Relaxed point defects in AuNa3O2 (Ibam)

Each is one defect in a periodic cell, named by the atoms that it adds and removes. Nearby atoms may have rearranged, and its site needn't be the most stable one. Unless it was free, the lattice is the bulk crystal's, which may come from another functional.

One Na vacancy (Au10Na29O20, charge -1), loosely relaxed in r2SCAN:
59
Lattice="8.0332 -5.3472 3.031 8.0332 5.3472 3.031 -2.6777 -5.3472 9.093" pbc="T T T"
Na 2.672 0.001 1.489
O 6.805 -1.327 2.877
O 1.503 -1.452 2.992
Au 5.296 0.05 3.006
Au 8.036 5.327 3.037
O 3.789 1.469 3.062
O 6.522 3.896 3.067
Na 2.874 -2.777 4.527
Na 5.854 -2.596 4.499
Na 0.081 -2.523 4.525
Na 8.036 -0.166 4.546
Na 2.671 -0.005 4.546
Na 10.72 2.524 4.538
Na 8.032 2.769 4.545
Na 5.357 -5.357 4.578
Na 10.222 -2.594 4.578
Na 5.342 2.522 4.553
O 1.255 -3.87 6.042
O 12.282 1.471 6.029
Au 8.037 -5.367 6.055
Au 2.707 -5.335 6.068
O 3.914 -1.447 6.09
Au 5.375 -0.013 6.052
Au 10.778 0.049 6.081
O 6.833 1.45 6.062
O 6.507 -4.007 6.173
O 9.269 -1.327 6.209
Na 8.035 -2.813 7.45
Na 5.333 -5.386 7.612
Na 2.68 -2.793 7.577
Na 5.352 -2.566 7.581
Na 10.708 -2.513 7.598
Na 8.025 0.036 7.597
O 1.201 -6.818 9.063
O 6.582 -6.814 9.097
Au 2.646 -5.333 9.084
Au 8.036 -5.347 9.082
O 4.104 -3.872 9.108
O 9.499 -3.89 9.083
O 6.806 -1.465 9.08
O 12.181 -1.477 9.119
Au 5.348 -0.001 9.086
Na 8.041 -7.906 10.593
Na 2.685 -7.847 10.58
Na 5.365 -5.314 10.58
Na 10.71 -5.347 10.604
Na 2.484 -2.786 10.618
Na 7.996 -2.828 10.571
Na 13.424 -2.83 10.637
Na 5.27 -2.514 10.626
Na 10.707 -2.538 10.606
Na 8.05 -0.034 10.568
Na 5.363 -8.162 10.724
O 6.883 -9.353 12.006
O 9.474 -6.792 12.098
Au 8.012 -5.356 12.123
O 6.554 -3.896 12.118
O 11.922 -3.888 12.129
Na 10.719 -5.343 13.642

One Au vacancy (Au9Na30O20, charge -1), loosely relaxed in r2SCAN:
59
Lattice="8.0332 -5.3472 3.031 8.0332 5.3472 3.031 -2.6777 -5.3472 9.093" pbc="T T T"
Na 2.585 0.078 1.435
O 1.44 -1.46 3.001
O 6.83 -1.491 3.023
Au 5.317 -0.077 3.031
O 3.822 1.347 3.046
O 6.368 3.72 3.036
Na 8.121 -2.94 4.44
Na 7.954 2.923 4.448
Na 2.704 -2.815 4.541
Na 0.003 -2.544 4.525
Na 10.766 -2.454 4.528
Na 2.658 -0.023 4.531
Na 8.042 -0.003 4.541
Na 5.312 2.438 4.531
Na 5.396 -2.565 4.565
Na 10.706 2.557 4.565
Au 8.023 -5.356 6.017
O 1.233 -3.871 6.037
O 6.572 -3.906 6.044
O 3.889 -1.473 6.074
O 9.248 -1.437 6.078
Au 5.362 -0.023 6.079
Au 10.723 0.018 6.065
O 6.824 1.43 6.087
O 12.203 1.461 6.069
Na 8.041 -2.809 7.537
Na 13.457 -0.107 7.508
Na 5.336 -5.356 7.553
Na -0.066 -5.241 7.642
Na 2.667 -2.813 7.597
Na 5.351 -2.546 7.611
Na 10.725 -2.541 7.551
Na 8.055 0.004 7.597
O 1.188 -6.811 9.08
O 6.569 -6.782 9.062
Au 2.666 -5.367 9.085
Au 8.03 -5.328 9.073
O 4.144 -3.916 9.073
O 9.504 -3.878 9.077
O 12.158 -1.479 9.111
O 6.818 -1.447 9.104
Au 5.367 0.004 9.131
Au 10.712 -0.002 9.09
Na 2.686 -7.905 10.584
Na 8.081 -7.789 10.62
Na 5.351 -5.35 10.612
Na 10.735 -5.327 10.621
Na 2.623 -2.897 10.622
Na 7.997 -2.784 10.583
Na 13.388 -2.809 10.621
Na 10.69 -2.534 10.611
Na 5.44 -8.272 10.694
Na 5.265 -2.417 10.705
O 7.022 -9.071 12.113
O 9.572 -6.698 12.104
Au 8.077 -5.274 12.121
O 6.563 -3.86 12.127
O 11.953 -3.89 12.148
Na 10.808 -5.428 13.715

One interstitial O atom (Au10Na30O21, charge -2), loosely relaxed in r2SCAN:
61
Lattice="8.0332 -5.3472 3.031 8.0332 5.3472 3.031 -2.6777 -5.3472 9.093" pbc="T T T"
Na 2.558 -0.111 1.405
Au 7.855 -5.173 3.043
Au 5.3 0.031 3.042
O 6.4 3.965 3.05
O 6.762 -1.412 3.072
O 3.84 1.479 3.057
O 1.418 -1.415 3.202
Na 10.647 2.56 4.439
Na 8.101 2.93 4.448
Na 5.342 -5.291 4.528
Na 2.646 -2.789 4.549
Na 5.339 -2.534 4.542
Na 5.372 2.571 4.545
Na 7.987 -2.794 4.552
Na 10.702 -2.592 4.575
Na -0.024 -2.535 4.568
Na 2.662 0.016 4.555
Na 7.971 -0.015 4.599
Au 2.68 -5.341 6.083
Au 7.998 -5.317 6.114
O 1.215 -3.892 6.083
O 6.528 -3.851 6.11
O 9.219 -1.467 6.103
O 3.873 -1.446 6.062
Au 5.33 0.032 6.064
Au 10.664 0.014 6.07
O 6.804 1.485 6.08
O 12.091 1.495 6.062
Na 5.395 -5.304 7.594
Na 2.719 -2.853 7.598
Na 8.027 -2.81 7.629
Na 5.366 -2.483 7.586
Na 10.708 -2.516 7.588
Na 8.049 0.019 7.599
O 6.846 -1.401 8.956
O 1.556 -6.838 9.124
O 6.569 -6.8 9.102
Au 2.887 -5.34 9.118
Au 8.036 -5.338 9.138
O 9.507 -3.888 9.131
O 4.271 -3.799 9.115
O 12.191 -1.442 9.093
Au 5.377 0.03 9.069
Na 5.314 -8.126 10.63
Na 8.035 -7.943 10.616
Na 10.71 -5.375 10.637
Na 5.358 -5.348 10.633
Na 2.731 -2.817 10.625
Na 13.384 -2.772 10.624
Na 10.747 -2.567 10.584
Na 2.719 -7.943 10.686
Na 5.445 -2.395 10.699
Na 7.997 -2.812 10.804
Na 7.931 -0.125 10.75
O 6.754 -9.082 12.134
O 9.618 -6.901 12.121
O 11.925 -3.891 12.085
O 6.825 -1.456 12.14
Au 8.078 -5.532 12.153
O 6.545 -4.238 12.186
Na 10.709 -5.332 13.649

One interstitial O atom (Au10Na30O21, charge -1, atomic moments summing to 0.8 μB), loosely relaxed in r2SCAN:
61
Lattice="8.0332 -5.3472 3.031 8.0332 5.3472 3.031 -2.6777 -5.3472 9.093" pbc="T T T"
Na 2.615 -0.076 1.45
Au 7.896 -5.206 3.041
Au 5.326 0.01 3.047
O 3.87 1.47 3.047
O 6.465 3.973 3.047
O 6.79 -1.443 3.068
O 1.438 -1.424 3.169
Na 5.371 2.561 4.549
Na 10.658 2.581 4.469
Na 8.09 2.892 4.495
Na 5.312 -5.315 4.557
Na 2.658 -2.804 4.556
Na 8.012 -2.769 4.582
Na 10.707 -2.568 4.579
Na -0.015 -2.533 4.569
Na 5.33 -2.524 4.557
Na 2.668 0.011 4.558
Na 8.005 -0.003 4.584
Au 2.675 -5.345 6.088
Au 8.011 -5.324 6.102
O 1.206 -3.896 6.092
O 6.54 -3.869 6.074
O 9.235 -1.456 6.099
O 3.875 -1.442 6.074
Au 5.341 0.024 6.067
Au 10.687 0.016 6.072
O 6.816 1.478 6.069
O 12.134 1.482 6.061
Na 5.381 -5.318 7.588
Na 2.701 -2.842 7.603
Na 8.027 -2.81 7.619
Na 5.36 -2.508 7.58
Na 10.709 -2.525 7.593
Na 8.043 0.012 7.599
O 6.835 -1.424 8.989
O 1.461 -6.854 9.116
O 6.565 -6.796 9.102
Au 2.82 -5.353 9.117
Au 8.028 -5.333 9.13
O 9.499 -3.884 9.128
O 4.227 -3.837 9.113
O 12.184 -1.45 9.099
Au 5.369 0.014 9.081
Na 5.335 -8.108 10.61
Na 8.029 -7.923 10.621
Na 10.707 -5.367 10.634
Na 5.357 -5.344 10.633
Na 2.717 -2.822 10.619
Na 13.388 -2.79 10.621
Na 10.741 -2.573 10.599
Na 2.705 -7.922 10.667
Na 5.429 -2.453 10.671
Na 7.978 -0.086 10.705
Na 7.995 -2.786 10.752
O 6.744 -9.132 12.141
O 9.572 -6.878 12.13
Au 8.056 -5.481 12.145
O 11.93 -3.898 12.131
O 6.764 -1.366 12.141
O 6.552 -4.128 12.168
Na 10.684 -5.345 13.633

One interstitial Na atom (Au10Na31O20, charge +1), relaxed in r2SCAN:
61
Lattice="8.0332 -5.3472 3.031 8.0332 5.3472 3.031 -2.6777 -5.3472 9.093" pbc="T T T"
Na 2.807 0.199 1.64
O 1.492 -1.48 2.796
Au 7.863 -5.222 3
O 6.853 -1.414 3.043
O 6.501 3.921 3.037
Au 5.391 0.041 3.076
O 3.913 1.502 3.089
Na 0.007 -2.536 4.524
Na 10.67 -2.45 4.533
Na 5.343 -5.351 4.615
Na 2.705 -2.819 4.61
Na 8.025 -2.791 4.561
Na 5.384 -2.541 4.571
Na 2.705 -0.004 4.556
Na 8.056 -0.009 4.58
Na 5.274 2.558 4.602
Na 7.824 2.722 4.605
Na 10.831 2.313 4.77
Au 8.056 -5.371 6.008
Au 2.658 -5.347 6.105
O 1.213 -3.862 6.054
O 6.597 -3.919 6.093
O 3.882 -1.469 6.072
O 9.231 -1.457 6.086
Au 10.733 -0.054 6.147
Au 5.342 -0.017 6.088
O 6.799 1.433 6.104
O 12.229 1.388 6.181
Na 0.028 -5.232 7.49
Na 8.038 -2.834 7.543
Na 5.354 -5.345 7.587
Na 2.668 -2.795 7.601
Na 5.357 -2.534 7.586
Na 10.691 -2.538 7.621
Na 8.017 -0.014 7.592
O 9.527 -3.937 9.041
O 1.167 -6.791 9.12
O 6.563 -6.795 9.08
Au 8.048 -5.376 9.062
Au 2.646 -5.339 9.113
O 4.109 -3.896 9.094
O 12.154 -1.451 9.145
Au 5.338 0.014 9.112
O 6.812 -1.447 9.162
Na 8.076 -2.889 10.427
Na 5.233 -2.53 10.535
Na 5.365 -8.114 10.585
Na 2.714 -7.842 10.634
Na 8.028 -7.836 10.604
Na 5.36 -5.32 10.608
Na 10.711 -5.347 10.605
Na 2.62 -2.783 10.628
Na 13.379 -2.82 10.629
Na 10.706 -2.536 10.647
O 6.786 -9.234 12.122
O 9.446 -6.754 12.118
Au 8.013 -5.277 12.115
O 11.902 -3.882 12.141
O 6.593 -3.752 12.131
Na 7.059 -1.574 12.466
Na 10.66 -5.331 13.644

One interstitial Au atom (Au11Na30O20, charge +1), loosely relaxed in r2SCAN:
61
Lattice="8.0332 -5.3472 3.031 8.0332 5.3472 3.031 -2.6777 -5.3472 9.093" pbc="T T T"
Na 2.735 0.042 1.497
O 6.805 -1.467 3.031
O 1.525 -1.413 3.03
Au 5.353 -0.004 3.025
O 3.897 1.477 3.018
O 6.625 3.905 3.041
Na 0.013 -2.51 4.547
Na 10.691 -2.491 4.528
Na 2.746 0.034 4.474
Na 7.986 0.019 4.533
Na 5.312 2.512 4.539
Na 10.682 2.624 4.471
Na 8.023 -2.808 4.559
Na 2.653 -2.739 4.596
Na 5.377 -2.548 4.581
Na 8.072 2.836 4.593
Na 5.565 -5.51 5.485
O 1.23 -3.884 6.037
O 9.169 -1.439 6.041
Au 5.391 0.029 6.04
Au 10.525 0.066 6.033
O 6.825 1.514 6.036
O 11.977 1.618 6.044
Au 8.16 -5.273 6.138
O 3.936 -1.445 6.051
Au 13.307 0.108 6.056
O 6.679 -3.81 6.23
Na 10.701 -2.497 7.542
Na 0.069 -5.329 7.581
Na 2.677 -2.833 7.557
Na 8.071 -2.721 7.639
Na 5.392 -2.456 7.599
Na 8.033 0.046 7.57
Na 5.353 -5.242 7.925
O 9.507 -3.862 9.047
Au 5.496 0.077 9.05
O 1.248 -6.778 9.088
O 6.571 -6.766 9.116
Au -2.556 -5.316 9.104
Au 2.69 -5.307 9.119
Au 8.043 -5.318 9.092
O 6.892 -1.408 9.122
Au 10.704 -0.007 9.098
O 4.126 -3.803 9.159
O 12.093 -1.534 9.166
Na 10.725 -5.3 10.274
Na 8.009 -7.908 10.539
Na 5.358 -8.134 10.615
Na 2.699 -7.895 10.566
Na 2.63 -2.825 10.619
Na 8.066 -2.79 10.601
Na 13.423 -2.758 10.583
Na 5.409 -2.499 10.597
Na 10.705 -2.528 10.628
Na 5.346 -5.325 10.708
O 9.407 -6.875 11.989
O 12.045 -3.822 12.006
O 6.884 -9.209 12.119
Au 8.016 -5.34 12.085
O 6.57 -3.862 12.122
Na 10.931 -5.55 12.698

O in place of one Na atom (Au10Na29O21, charge -1), loosely relaxed in r2SCAN:
60
Lattice="8.0332 -5.3472 3.031 8.0332 5.3472 3.031 -2.6777 -5.3472 9.093" pbc="T T T"
Na 2.692 0.019 1.478
O 6.573 -1.387 2.483
O 1.53 -1.46 3.033
Au 5.211 0.061 2.981
O 6.504 3.858 3.084
O 3.782 1.448 3.212
O 7.667 -1.683 3.462
Na 2.898 -2.815 4.535
Na 5.828 -2.575 4.489
Na 5.4 -5.354 4.593
Na 9.183 -2.773 4.599
Na 0.115 -2.528 4.583
Na 2.661 -0.027 4.599
Na 5.366 2.527 4.595
Na 10.712 2.537 4.59
Na 8.036 2.823 4.566
Na 8.187 0.059 4.74
O 3.987 -1.471 6.049
Au 5.444 -0.022 6.041
O 12.329 1.437 6.031
Au 8.084 -5.355 6.066
Au 2.76 -5.327 6.09
O 1.295 -3.873 6.072
Au 10.828 0.007 6.108
O 6.872 1.475 6.097
O 6.585 -3.982 6.167
O 9.287 -1.317 6.311
Na 5.389 -5.388 7.639
Na 2.732 -2.797 7.589
Na 8.053 -2.819 7.578
Na 5.387 -2.592 7.569
Na 10.723 -2.506 7.615
Na 8.047 0.041 7.665
O -1.101 -4.137 8.923
O 1.21 -6.84 9.059
O 6.628 -6.849 9.134
Au 2.672 -5.359 9.089
Au 8.076 -5.381 9.125
O 4.15 -3.933 9.101
O 9.514 -3.9 9.119
O 6.823 -1.516 9.097
O 12.229 -1.473 9.144
Au 5.383 -0.057 9.07
Na 2.587 -8.054 10.407
Na 8.112 -0.092 10.542
Na 5.408 -8.267 10.641
Na 10.775 -5.339 10.581
Na 7.976 -2.853 10.632
Na 13.457 -2.824 10.642
Na 5.195 -2.59 10.629
Na 10.722 -2.546 10.574
Na 8.08 -7.917 10.727
Na 5.483 -5.386 10.676
Na 2.192 -2.754 10.652
O 9.602 -6.714 12.024
O 11.972 -3.933 12.077
Au 5.368 -0.095 12.113
Au 8.09 -5.339 12.165
O 6.577 -3.9 12.199
Na 10.794 -5.411 13.635

O in place of one Na atom (Au10Na29O21, charge -3), loosely relaxed in r2SCAN:
60
Lattice="8.0332 -5.3472 3.031 8.0332 5.3472 3.031 -2.6777 -5.3472 9.093" pbc="T T T"
Na 2.647 -0.446 1.419
Au 7.862 -5.239 3.037
Au 5.292 -0.015 3.047
O 6.42 3.926 3.002
O 6.703 -1.494 3.05
O 3.899 1.48 3.096
O 1.42 -1.361 3.281
Na 2.661 -2.814 4.432
Na 7.983 -2.858 4.539
Na 5.547 2.553 4.543
Na 8.624 2.688 4.546
Na 10.712 -2.754 4.556
Na 5.332 -2.598 4.552
Na -0.024 -2.519 4.59
Na 7.926 -0.114 4.605
Na 2.669 0.038 4.588
Au 2.721 -5.338 6.038
O 1.244 -3.899 6.028
O 3.866 -1.445 6.035
Au 10.682 -0.042 6.044
Au 8.005 -5.296 6.121
O 6.524 -3.852 6.118
O 9.218 -1.525 6.078
Au 5.338 0.02 6.057
O 6.841 1.446 6.116
O 12.154 1.373 6.141
Na 2.719 -2.855 7.542
Na 5.37 -2.475 7.539
Na 5.412 -5.31 7.585
Na 10.772 -2.519 7.558
Na 8.088 0.027 7.556
Na 13.422 -0.004 7.552
Na 8.041 -2.81 7.702
O 6.804 -1.325 8.857
O 1.593 -6.733 9.012
Au 5.311 0.058 9.033
O 6.552 -6.82 9.107
Au 2.94 -5.288 9.064
O 4.329 -3.775 9.082
O 12.231 -1.452 9.079
Au 8.024 -5.346 9.177
O 9.517 -3.917 9.163
Na 10.742 -2.542 10.519
Na 7.999 -8.026 10.594
Na 5.325 -5.428 10.607
Na 10.684 -5.392 10.644
Na 2.777 -2.838 10.62
Na 13.373 -2.785 10.636
Na 5.544 -2.462 10.624
Na 5.192 -8.19 10.654
Na 2.446 -7.951 10.673
Na 7.943 -0.225 10.676
Na 8.156 -3.001 11.393
O 6.731 -9.133 12.102
O 9.625 -6.981 12.115
O 11.826 -3.885 12.08
O 6.825 -1.494 12.066
Au 8.039 -5.67 12.177
O 6.481 -4.412 12.177
Na 10.701 -5.35 13.674

O in place of one Na atom (Au10Na29O21, charge -2, atomic moments summing to 0.8 μB), loosely relaxed in r2SCAN:
60
Lattice="8.0332 -5.3472 3.031 8.0332 5.3472 3.031 -2.6777 -5.3472 9.093" pbc="T T T"
Na 2.689 -0.401 1.465
Au 7.903 -5.271 3.039
O 6.73 -1.524 3.047
O 6.478 3.934 2.999
Au 5.321 -0.034 3.05
O 3.926 1.461 3.086
O 1.434 -1.366 3.267
Na 2.666 -2.833 4.445
Na 5.562 2.54 4.544
Na 8.009 -2.826 4.57
Na 10.719 -2.724 4.572
Na 5.324 -2.589 4.56
Na -0.015 -2.526 4.599
Na 7.967 -0.094 4.581
Na 2.671 0.033 4.597
Na 8.633 2.673 4.586
Au 2.716 -5.348 6.046
O 3.869 -1.443 6.049
Au 10.701 -0.036 6.049
Au 8.011 -5.308 6.132
O 1.229 -3.912 6.052
O 6.535 -3.865 6.085
O 9.239 -1.515 6.073
Au 5.354 0.007 6.063
O 6.862 1.429 6.109
O 12.201 1.348 6.15
Na 5.363 -2.489 7.543
Na 5.406 -5.316 7.589
Na 2.696 -2.838 7.556
Na 10.781 -2.527 7.565
Na 8.086 -0.001 7.563
Na 13.4 -0.031 7.592
Na 8.047 -2.81 7.688
O 6.805 -1.366 8.914
O 1.515 -6.759 8.999
Au 5.325 0.032 9.048
O 6.544 -6.822 9.108
Au 2.874 -5.298 9.063
O 4.283 -3.802 9.08
O 12.232 -1.461 9.09
Au 8.017 -5.35 9.175
O 9.501 -3.911 9.168
Na 10.751 -2.557 10.539
Na 5.221 -8.163 10.623
Na 2.428 -7.969 10.649
Na 7.99 -7.999 10.609
Na 5.307 -5.415 10.596
Na 10.68 -5.39 10.646
Na 2.762 -2.848 10.618
Na 13.386 -2.813 10.619
Na 5.498 -2.502 10.617
Na 7.99 -0.167 10.644
Na 8.095 -2.924 11.206
O 6.722 -9.174 12.115
O 9.572 -6.955 12.132
O 6.476 -4.303 12.128
O 11.849 -3.907 12.113
O 6.768 -1.4 12.077
Au 8.025 -5.593 12.171
Na 10.67 -5.379 13.641

O in place of one Au atom (Au9Na30O21, charge -1), loosely relaxed in r2SCAN:
60
Lattice="8.0332 -5.3472 3.031 8.0332 5.3472 3.031 -2.6777 -5.3472 9.093" pbc="T T T"
Na 2.593 0.094 1.434
O 6.843 -1.491 3.014
O 1.469 -1.446 3.009
Au 5.34 -0.063 3.025
O 6.18 3.551 3.013
O 7.233 4.67 3.024
O 3.856 1.378 3.051
Na 8.116 -2.999 4.408
Na 7.981 2.977 4.432
Na 2.722 -2.804 4.528
Na 0.032 -2.532 4.521
Na 10.749 -2.396 4.534
Na 2.677 -0.012 4.526
Na 8.053 -0.002 4.541
Na 10.714 2.572 4.549
Na 5.408 -2.556 4.553
Na 5.264 2.385 4.641
Au 2.707 -5.337 6.047
O 1.256 -3.866 6.029
Au 8.053 -5.338 6.051
O 6.589 -3.894 6.054
O 3.91 -1.471 6.063
O 9.26 -1.407 6.08
Au 5.387 -0.027 6.073
Au 10.743 0.038 6.063
O 6.842 1.443 6.09
O 12.226 1.468 6.055
Na 5.362 -5.346 7.549
Na 8.05 -2.78 7.528
Na 10.72 -2.502 7.541
Na 13.509 -0.067 7.499
Na 2.683 -2.803 7.563
Na 5.368 -2.551 7.606
Na 8.075 0.018 7.598
Na -0.072 -5.244 7.656
O 1.205 -6.811 9.068
O 6.596 -6.764 9.052
Au 2.685 -5.377 9.059
Au 8.059 -5.311 9.075
O 4.151 -3.908 9.059
O 9.532 -3.858 9.067
O 12.191 -1.467 9.102
O 6.833 -1.441 9.087
Au 5.391 0.015 9.086
Na 2.541 -2.961 10.495
Na 2.7 -7.895 10.573
Na 8.093 -7.756 10.605
Na 5.369 -5.366 10.597
Na 10.757 -5.314 10.609
Na 8.008 -2.77 10.57
Na 10.712 -2.532 10.596
Na 5.435 -8.349 10.733
Na 13.419 -2.791 10.655
Na 5.281 -2.381 10.698
O 7.086 -9.034 12.117
O 9.593 -6.67 12.101
Au 8.085 -5.251 12.114
O 11.967 -3.881 12.124
O 6.559 -3.843 12.117
Na 10.847 -5.389 13.691

O in place of one Au atom (Au9Na30O21, charge -3), loosely relaxed in r2SCAN:
60
Lattice="8.0332 -5.3472 3.031 8.0332 5.3472 3.031 -2.6777 -5.3472 9.093" pbc="T T T"
Na 2.496 0.096 1.413
O 1.413 -1.475 3.014
O 6.877 -1.496 3.011
Au 5.282 -0.171 3.038
O 5.984 3.312 2.984
O 7.58 -5.088 3.136
O 3.713 1.171 3.088
Na 7.878 3.339 4.236
Na 8.219 -3.221 4.299
Na 2.74 -2.805 4.531
Na 5.509 -2.667 4.548
Na 0.003 -2.567 4.461
Na 8.034 0.039 4.523
Na 10.879 -2.268 4.584
Na 2.606 -0.086 4.56
Na 5.233 2.232 4.631
Na 10.667 2.586 4.572
O 1.25 -3.865 5.983
Au 8.019 -5.328 6.106
O 3.868 -1.54 6.088
O 9.28 -1.393 6.103
Au 5.357 -0.115 6.088
Au 10.735 0.075 6.071
O 12.193 1.502 6.062
O 6.576 -3.869 6.181
O 6.794 1.36 6.154
Na 13.665 -0.169 7.318
Na 5.325 -5.361 7.499
Na 8.068 -2.739 7.509
Na 10.775 -2.545 7.494
Na 2.615 -2.83 7.604
Na 8.077 0.013 7.595
Na -0.056 -5.197 7.662
Na 5.341 -2.593 7.68
O 6.596 -6.727 8.986
Au 2.649 -5.469 9.041
O 4.098 -3.999 8.985
Au 5.397 0.023 9.037
Au 8.046 -5.271 9.054
O 9.53 -3.829 9.059
O 12.152 -1.507 9.118
O 6.847 -1.429 9.083
Au 10.724 -0.016 9.06
Na 8.105 -7.62 10.535
Na 2.475 -3.151 10.49
Na 2.759 -7.995 10.586
Na 5.328 -5.343 10.592
Na 10.771 -5.294 10.599
Na 7.949 -2.761 10.566
Na 10.676 -2.559 10.586
Na 13.403 -2.772 10.656
Na 5.183 -2.048 10.872
Na 5.466 -8.681 10.952
O 11.978 -3.878 12.047
O 7.464 -8.899 12.119
O 9.634 -6.554 12.071
Au 8.087 -5.187 12.108
O 6.531 -3.787 12.116
O 9.196 -1.532 12.096
Na 11.018 -5.492 13.823

O in place of one Au atom (Au9Na30O21, charge -2, atomic moments summing to 0.9 μB), loosely relaxed in r2SCAN:
60
Lattice="8.0332 -5.3472 3.031 8.0332 5.3472 3.031 -2.6777 -5.3472 9.093" pbc="T T T"
Na 2.558 0.085 1.426
O 1.456 -1.459 3.026
O 6.846 -1.532 3.017
Au 5.313 -0.131 3.028
O 6.112 3.511 3.001
O 3.8 1.277 3.065
Na 8.096 -3.236 4.319
Na 7.967 3.239 4.28
Na 2.725 -2.811 4.538
Na 0.016 -2.565 4.487
Na 2.662 -0.045 4.547
Na 8.043 0.009 4.536
Na 5.43 -2.583 4.581
Na 10.773 -2.339 4.551
Na 5.288 2.341 4.612
Na 10.693 2.566 4.575
O 1.243 -3.873 6.014
Au 8.046 -5.345 6.119
O 6.585 -3.9 6.107
O 3.875 -1.505 6.08
O 9.284 -1.393 6.108
Au 5.358 -0.063 6.07
O 15.683 0.003 6.074
Au 10.756 0.058 6.077
O 6.811 1.396 6.128
O 12.229 1.493 6.064
Na 13.631 -0.093 7.4
Na 5.333 -5.353 7.52
Na 8.062 -2.757 7.505
Na 10.766 -2.523 7.525
Na -0.073 -5.228 7.648
Na 2.624 -2.819 7.596
Na 5.344 -2.587 7.634
Na 8.078 0.012 7.596
O 6.603 -6.734 8.993
O 4.115 -3.95 9.028
Au 5.381 -0.003 9.02
O 1.175 -6.842 9.068
Au 2.656 -5.412 9.061
Au 8.058 -5.287 9.069
O 9.535 -3.842 9.062
O 12.174 -1.483 9.114
O 6.837 -1.446 9.068
Au 10.727 -0.007 9.078
Na 2.528 -3.026 10.534
Na 2.708 -7.931 10.562
Na 8.045 -7.698 10.571
Na 5.358 -5.386 10.59
Na 10.739 -5.312 10.609
Na 7.98 -2.771 10.564
Na 10.692 -2.549 10.588
Na 13.407 -2.781 10.663
Na 5.242 -2.183 10.796
Na 5.354 -8.675 10.904
O 7.232 -8.986 12.122
O 9.584 -6.631 12.087
Au 8.083 -5.212 12.116
O 11.958 -3.899 12.078
O 6.548 -3.805 12.118
Na 10.927 -5.441 13.745

Na in place of one O atom (Au10Na31O19, charge +1), relaxed in r2SCAN:
60
Lattice="8.0332 -5.3472 3.031 8.0332 5.3472 3.031 -2.6777 -5.3472 9.093" pbc="T T T"
Na 2.756 -0.321 1.796
O 6.825 -1.438 3.031
Au 5.351 -0.01 3.038
O 3.828 1.4 2.968
O 6.521 3.885 3.016
O 1.403 -1.512 3.062
Na -0.112 -2.524 4.398
Na 10.661 2.41 4.523
Na 5.318 2.545 4.506
Na 7.983 2.904 4.461
Na 2.613 -2.783 4.591
Na 7.965 -2.692 4.619
Na 5.302 -2.528 4.557
Na 2.626 0.016 4.596
Na 7.985 0.072 4.564
Na 10.8 -2.302 4.963
Au 8.024 -5.327 6.007
O 6.558 -3.868 6.027
O 6.742 1.458 6.036
Au 2.667 -5.351 6.076
O 1.161 -3.929 6.144
O 3.811 -1.442 6.087
Au 5.276 0.011 6.061
O 12.151 1.497 6.084
O 9.182 -1.36 6.173
Au 10.662 0.093 6.151
Na 5.33 -5.329 7.498
Na 7.93 0.039 7.547
Na 13.455 -0.012 7.529
Na 2.733 -2.844 7.567
Na 7.983 -2.782 7.565
Na 5.336 -2.535 7.561
Na 10.648 -2.527 7.685
O 6.481 -6.73 8.959
Au 7.962 -5.28 9.003
O 6.746 -1.501 9.042
O 1.188 -6.789 9.102
Au 2.738 -5.395 9.097
Au -2.268 -5.04 9.076
Na 0.448 -3.903 9.093
O 4.157 -3.911 9.082
O 9.458 -3.875 9.109
O 12.146 -1.454 9.077
Au 5.301 -0.006 9.108
Na 8.058 -7.682 10.189
Na 8.106 -0.327 10.325
Na 5.252 -8.059 10.491
Na 2.63 -7.887 10.646
Na 10.647 -5.359 10.638
Na 5.354 -5.29 10.59
Na 2.756 -2.84 10.642
Na 13.307 -2.814 10.57
Na 10.678 -2.546 10.631
Na 7.986 -2.94 10.651
Na 5.344 -2.444 10.66
O 9.268 -7.111 12.103
Au 7.931 -5.517 12.126
O 6.568 -3.963 12.133
O 11.847 -3.91 12.139
Na 10.788 -5.328 13.762

Na in place of one O atom (Au10Na31O19, charge +2, atomic moments summing to 0.8 μB), relaxed in r2SCAN:
60
Lattice="8.0332 -5.3472 3.031 8.0332 5.3472 3.031 -2.6777 -5.3472 9.093" pbc="T T T"
Na 2.814 -0.332 1.817
O 1.398 -1.491 3.03
O 6.83 -1.432 3.031
O 3.849 1.399 3.02
O 6.528 3.888 3.007
Au 5.364 -0.009 3.07
Na -0.101 -2.528 4.377
Na 10.656 2.411 4.513
Na 5.316 2.547 4.528
Na 7.977 2.836 4.466
Na 2.618 -2.765 4.59
Na 7.969 -2.666 4.602
Na 5.304 -2.529 4.565
Na 2.651 0.031 4.615
Na 7.994 0.052 4.57
Na 10.836 -2.302 5.011
Au 8.064 -5.294 5.935
O 6.59 -3.869 6.003
O 6.744 1.447 6.047
Au 2.676 -5.337 6.074
O 1.162 -3.924 6.139
O 3.821 -1.436 6.123
Au 5.286 0.005 6.109
Au 10.653 0.104 6.148
O 12.141 1.504 6.085
O 9.187 -1.357 6.171
Na 5.326 -5.32 7.493
Na 7.944 0.048 7.55
Na 13.419 -0.007 7.536
Na 2.731 -2.85 7.585
Na 7.989 -2.755 7.561
Na 5.347 -2.55 7.57
Na 10.652 -2.518 7.701
O 6.501 -6.719 8.923
Au 7.964 -5.263 8.945
Na 0.351 -3.914 9.043
O 1.171 -6.766 9.103
Au 2.711 -5.371 9.107
Au -2.478 -5.194 9.069
O 4.155 -3.917 9.087
O 9.453 -3.87 9.099
O 6.74 -1.482 9.061
O 12.156 -1.436 9.081
Au 5.338 0.024 9.169
Na 8.121 -7.623 10.141
Na 8.154 -0.357 10.311
Na 5.269 -8.032 10.494
Na 5.354 -5.301 10.577
Na 10.645 -5.345 10.639
Na 2.744 -2.851 10.639
Na 13.315 -2.803 10.571
Na 5.337 -2.51 10.628
Na 10.687 -2.536 10.637
Na 2.63 -7.882 10.655
Na 7.988 -2.951 10.65
O 9.237 -7.134 12.116
Au 7.914 -5.537 12.124
O 6.569 -3.981 12.121
O 11.873 -3.91 12.16
Na 10.722 -5.326 13.738
